Relaxed point defects in ThCr4C4 (I4/m)

Each is one defect in a periodic cell, named by the atoms that it adds and removes. Nearby atoms may have rearranged, and its site needn't be the most stable one. Unless it was free, the lattice is the bulk crystal's, which may come from another functional.

One C vacancy (C31Cr32Th8, net moment 1.8 μB), relaxed in r2SCAN:
71
Lattice="0 7.9947 6.4909 -7.9947 0 6.4909 0 -7.9947 6.4909" pbc="T T T"
Th 0 -0.004 3.242
C -0.797 -1.995 4.87
Cr -2.58 -1.078 4.858
C -1.973 0.772 4.85
Cr -1.083 2.575 4.878
C -2.012 -4.783 6.491
Cr -1.433 -2.926 6.491
C -3.208 -2.009 6.491
Cr -5.071 -1.421 6.491
Th -7.98 0.005 6.491
Cr -2.905 1.357 6.491
C -2.083 3.203 6.491
Cr -1.418 5.056 6.491
C -1.999 -7.21 8.115
Cr -1.097 -5.427 8.133
Th -4.004 -3.994 8.115
Cr -6.936 -2.594 8.109
C -0.797 -1.995 8.111
Cr -2.58 -1.078 8.124
C -6.017 -0.818 8.11
C -1.973 0.772 8.132
Cr -5.42 1.051 8.115
C -7.235 1.982 8.135
Cr -1.083 2.575 8.104
Th -4.003 4.014 8.116
C -0.789 6.015 8.113
Cr -2.572 6.917 8.11
Cr -2.939 -6.571 9.748
C -4.791 -5.968 9.732
Cr -6.579 -5.072 9.74
C -2.023 -4.788 9.748
C -5.999 -3.215 9.746
Cr -1.427 -2.929 9.742
C -3.215 -2.025 9.749
Cr -5.079 -1.44 9.741
Th 0 -0.004 9.739
Cr -2.939 1.423 9.725
C -4.791 2.027 9.741
Cr -6.579 2.922 9.732
C -2.023 3.207 9.725
C -5.999 4.78 9.727
Cr -1.427 5.066 9.731
C -3.215 5.97 9.724
Cr -5.079 6.555 9.732
C -7.235 -6.012 11.337
Cr -1.097 2.568 11.34
Cr -5.42 -6.944 11.357
Th -4.003 -3.981 11.357
Cr -6.923 -2.564 11.374
C -0.789 -1.98 11.36
Cr -2.572 -1.077 11.363
C -6.019 -0.779 11.352
C -1.999 0.785 11.358
Cr -5.421 1.077 11.359
C -7.21 1.99 11.361
Th -4.004 4.001 11.357
Cr -6.936 5.401 11.364
C -6.017 7.177 11.363
Cr -6.746 -4.993 12.982
C -5.941 -3.22 12.982
C -3.204 -2.009 12.982
Cr -5.064 -1.408 12.982
Th -7.994 -0.001 12.982
Cr -2.923 1.431 12.982
C -4.782 2.014 12.982
Cr -6.568 2.923 12.982
C -5.982 4.781 12.982
Cr -6.923 -2.564 14.589
C -6.019 -0.779 14.612
Cr -5.421 1.077 14.605
C -7.21 1.99 14.603
